Relaxed structures: P42/nmc HfO2(001) on Amm2 BaTiO3(100)

5 cells of HfO2(001) on 4 of BaTiO3(100), with [2-10] along [011]; the film is strained by +0.9% and +0.6% in the plane and −0.1% along its normal. The learned potential PET-MAD placed the film on the substrate, for up to three pairs of terminations. DFT then relaxed up to 6 Å on each side of the interface, with the rest of the substrate held and the rest of the film rigid, and the same atoms of each slab alone.

The strained slab of P42/nmc HfO2(001) alone (35 Hf and 70 O atoms), relaxed in r2SCAN+rVV10:
105
Lattice="8.0268 0 0 0.0211 8.0268 0 0 0 30.72" pbc="T T F"
O 6.906 1.035 6.612
O 2.094 2.64 6.611
O 5.309 4.245 6.611
O 0.497 5.851 6.612
O 3.712 7.457 6.612
Hf 5.259 0.213 7.517
Hf 0.447 1.818 7.516
Hf 3.662 3.424 7.517
Hf 6.877 5.029 7.516
Hf 2.065 6.634 7.517
O 1.437 0.308 8.411
O 4.653 1.914 8.412
O 7.867 3.519 8.411
O 3.056 5.124 8.411
O 6.271 6.73 8.411
O 7.265 1.215 9.282
O 2.452 2.82 9.282
O 5.668 4.426 9.282
O 0.856 6.031 9.282
O 4.071 7.637 9.283
Hf 3.49 1.337 10.226
Hf 6.704 2.942 10.225
Hf 1.893 4.547 10.226
Hf 5.108 6.153 10.226
Hf 0.296 7.759 10.226
O 1.872 0.501 11.197
O 5.087 2.107 11.197
O 0.275 3.712 11.197
O 3.49 5.317 11.197
O 6.705 6.922 11.197
O 7.506 1.312 11.816
O 2.694 2.919 11.816
O 5.909 4.524 11.816
O 1.097 6.128 11.816
O 4.312 7.735 11.816
Hf 5.878 0.549 12.813
Hf 1.067 2.155 12.813
Hf 4.281 3.76 12.813
Hf 7.497 5.365 12.813
Hf 2.685 6.971 12.813
O 1.867 0.55 13.843
O 5.082 2.155 13.843
O 0.27 3.761 13.843
O 3.485 5.366 13.843
O 6.7 6.971 13.843
O 7.488 1.351 14.356
O 2.676 2.957 14.356
O 5.891 4.562 14.356
O 1.08 6.167 14.356
O 4.294 7.773 14.356
Hf 3.474 1.351 15.386
Hf 6.688 2.957 15.386
Hf 1.877 4.562 15.386
Hf 5.091 6.167 15.386
Hf 0.28 7.772 15.386
O 1.867 0.548 16.415
O 5.082 2.153 16.415
O 0.27 3.758 16.415
O 3.485 5.364 16.415
O 6.7 6.969 16.415
O 7.488 1.349 16.93
O 2.676 2.955 16.93
O 5.891 4.56 16.93
O 1.079 6.165 16.93
O 4.294 7.771 16.93
Hf 5.878 0.549 17.958
Hf 1.067 2.155 17.958
Hf 4.281 3.76 17.958
Hf 7.497 5.365 17.958
Hf 2.685 6.971 17.958
O 1.874 0.553 18.962
O 5.089 2.159 18.962
O 0.277 3.764 18.962
O 3.492 5.369 18.962
O 6.707 6.975 18.962
O 7.49 1.351 19.573
O 2.678 2.957 19.573
O 5.893 4.562 19.573
O 1.081 6.168 19.573
O 4.296 7.773 19.573
Hf 3.454 1.342 20.563
Hf 6.669 2.947 20.563
Hf 1.857 4.553 20.563
Hf 5.072 6.158 20.563
Hf 0.26 7.763 20.563
O 1.855 0.529 21.524
O 5.07 2.135 21.524
O 0.258 3.74 21.524
O 3.473 5.345 21.524
O 6.688 6.951 21.524
O 7.476 1.33 22.272
O 2.664 2.935 22.272
O 5.879 4.54 22.272
O 1.067 6.146 22.272
O 4.282 7.751 22.272
Hf 5.865 0.53 23.19
Hf 1.054 2.135 23.19
Hf 4.269 3.74 23.19
Hf 7.483 5.346 23.19
Hf 2.672 6.951 23.19
O 1.852 0.529 24.124
O 5.067 2.134 24.124
O 0.255 3.74 24.124
O 3.47 5.345 24.124
O 6.685 6.95 24.124

The interface (20 Ba, 35 Hf, 130 O and 20 Ti atoms), relaxed in r2SCAN+rVV10:
205
Lattice="8.0268 0 0 0.0211 8.0268 0 0 0 51.2" pbc="T T F"
O 2.101 0.146 6.529
O 6.114 0.146 6.529
O 0.157 2.097 6.527
O 4.17 2.097 6.527
O 2.112 4.159 6.529
O 6.125 4.159 6.529
O 0.167 6.111 6.527
O 4.181 6.111 6.527
Ti 1.956 1.95 6.648
Ti 5.97 1.95 6.648
Ti 1.967 5.963 6.648
Ti 5.98 5.963 6.648
Ba 0.008 0.006 8.445
Ba 4.022 0.006 8.445
Ba 0.019 4.019 8.445
Ba 4.032 4.019 8.445
O 2.075 2.068 8.527
O 6.088 2.068 8.527
O 2.085 6.081 8.527
O 6.099 6.081 8.527
O 2.066 0.1 10.514
O 6.08 0.1 10.514
Ti 1.951 1.947 10.53
Ti 5.965 1.947 10.53
O 0.108 2.064 10.514
O 4.121 2.064 10.514
O 2.077 4.114 10.514
O 6.09 4.114 10.514
Ti 1.962 5.961 10.53
Ti 5.975 5.961 10.53
O 0.118 6.078 10.514
O 4.132 6.078 10.514
Ba 0.005 0.005 12.495
Ba 4.019 0.005 12.495
O 2.067 2.062 12.495
O 6.08 2.062 12.495
Ba 0.016 4.019 12.495
Ba 4.029 4.019 12.495
O 2.078 6.075 12.495
O 6.091 6.075 12.495
O 2.055 0.081 14.481
O 6.069 0.081 14.481
Ti 1.97 1.965 14.481
Ti 5.984 1.965 14.481
O 0.087 2.055 14.481
O 4.1 2.055 14.481
O 2.066 4.095 14.481
O 6.08 4.095 14.481
Ti 1.981 5.979 14.481
Ti 5.994 5.979 14.481
O 0.097 6.069 14.481
O 4.111 6.069 14.481
Ba 0.005 0.005 16.466
Ba 4.019 0.005 16.466
O 2.067 2.062 16.466
O 6.08 2.062 16.466
Ba 0.016 4.019 16.466
Ba 4.029 4.019 16.466
O 2.078 6.075 16.466
O 6.091 6.075 16.466
O 2.055 0.081 18.452
O 6.069 0.081 18.452
Ti 1.97 1.965 18.452
Ti 5.984 1.965 18.452
O 0.087 2.055 18.452
O 4.1 2.055 18.452
O 2.066 4.095 18.452
O 6.08 4.095 18.452
Ti 1.981 5.979 18.452
Ti 5.994 5.979 18.452
O 0.097 6.069 18.452
O 4.111 6.069 18.452
Ba 0.007 0.004 20.418
Ba 4.023 0.006 20.419
O 2.056 2.063 20.439
O 6.066 2.061 20.429
Ba 0.018 4.024 20.421
Ba 4.032 4.022 20.42
O 2.083 6.07 20.418
O 6.098 6.069 20.418
O 2.046 0.08 22.433
O 6.054 0.069 22.435
O 0.097 6.048 22.443
O 4.11 6.055 22.434
Ti 1.987 1.978 22.47
Ti 6.005 1.983 22.471
O 0.053 2.053 22.45
O 4.061 2.055 22.471
O 2.065 4.068 22.476
O 6.068 4.067 22.46
Ti 2.005 5.995 22.474
Ti 6.01 5.997 22.473
Ba 0.036 0.016 24.308
Ba 4.066 0.014 24.334
Ba 3.995 3.995 24.328
Ba 7.998 4.014 24.328
O 2.138 6.114 24.335
O 6.118 6.083 24.348
O 1.994 2.027 24.421
O 6.05 2.037 24.378
O 3.426 2.42 27.096
O 6.571 3.977 27.098
O 0.08 0.709 27.15
O 1.646 5.494 27.19
O 4.818 7.228 27.158
Hf 1.796 1.616 27.916
Hf 5.02 3.19 28.042
Hf 0.095 4.764 28.136
Hf 3.279 6.371 28.067
Hf 6.534 7.986 28.061
O 0.808 3.05 28.922
O 4.029 4.703 28.934
O 2.353 7.962 28.891
O 5.584 1.497 28.965
O 7.135 6.303 28.995
O 3.023 2.215 29.745
O 7.747 0.567 29.808
O 6.289 3.829 29.78
O 1.407 5.418 29.814
O 4.552 7.015 29.795
Hf 3.562 0.514 30.719
Hf 1.999 3.676 30.732
Hf 5.202 5.318 30.727
Hf 6.791 2.086 30.753
Hf 0.37 6.917 30.758
O 5.194 1.294 31.714
O 0.404 2.9 31.705
O 3.621 4.504 31.698
O 6.82 6.116 31.733
O 2.007 7.74 31.703
O 7.597 0.497 32.331
O 2.784 2.108 32.309
O 6.007 3.687 32.32
O 1.19 5.312 32.335
O 4.409 6.899 32.328
Hf 1.18 1.293 33.324
Hf 4.395 2.899 33.324
Hf 7.61 4.504 33.324
Hf 2.798 6.109 33.324
Hf 6.013 7.715 33.324
O 5.195 1.294 34.354
O 0.383 2.899 34.354
O 3.598 4.505 34.354
O 6.813 6.11 34.354
O 2.001 7.715 34.354
O 7.601 0.49 34.867
O 2.79 2.095 34.867
O 6.005 3.701 34.867
O 1.193 5.306 34.867
O 4.408 6.911 34.867
Hf 3.587 0.49 35.897
Hf 6.802 2.095 35.897
Hf 1.99 3.701 35.897
Hf 5.205 5.306 35.897
Hf 0.393 6.911 35.897
O 5.195 1.292 36.926
O 0.384 2.897 36.926
O 3.598 4.502 36.926
O 6.813 6.108 36.926
O 2.002 7.713 36.926
O 7.601 0.488 37.441
O 2.789 2.094 37.441
O 6.004 3.699 37.441
O 1.192 5.304 37.441
O 4.407 6.91 37.441
Hf 1.18 1.293 38.469
Hf 4.395 2.899 38.469
Hf 7.61 4.504 38.469
Hf 2.798 6.109 38.469
Hf 6.013 7.715 38.469
O 5.202 1.297 39.473
O 0.391 2.903 39.473
O 3.605 4.508 39.473
O 6.82 6.113 39.473
O 2.009 7.719 39.473
O 7.603 0.49 40.084
O 2.791 2.096 40.084
O 6.006 3.701 40.084
O 1.194 5.306 40.084
O 4.409 6.912 40.084
Hf 3.567 0.48 41.074
Hf 6.782 2.086 41.074
Hf 1.97 3.691 41.074
Hf 5.185 5.297 41.074
Hf 0.373 6.902 41.074
O 5.183 1.273 42.035
O 0.371 2.879 42.035
O 3.586 4.484 42.035
O 6.801 6.089 42.035
O 1.989 7.695 42.035
O 7.589 0.468 42.783
O 2.777 2.074 42.783
O 5.992 3.679 42.783
O 1.18 5.285 42.783
O 4.395 6.89 42.783
Hf 1.167 1.274 43.701
Hf 4.382 2.879 43.701
Hf 7.597 4.485 43.701
Hf 2.785 6.09 43.701
Hf 6 7.695 43.701
O 5.18 1.273 44.635
O 0.368 2.878 44.635
O 3.583 4.484 44.635
O 6.798 6.089 44.635
O 1.986 7.695 44.635
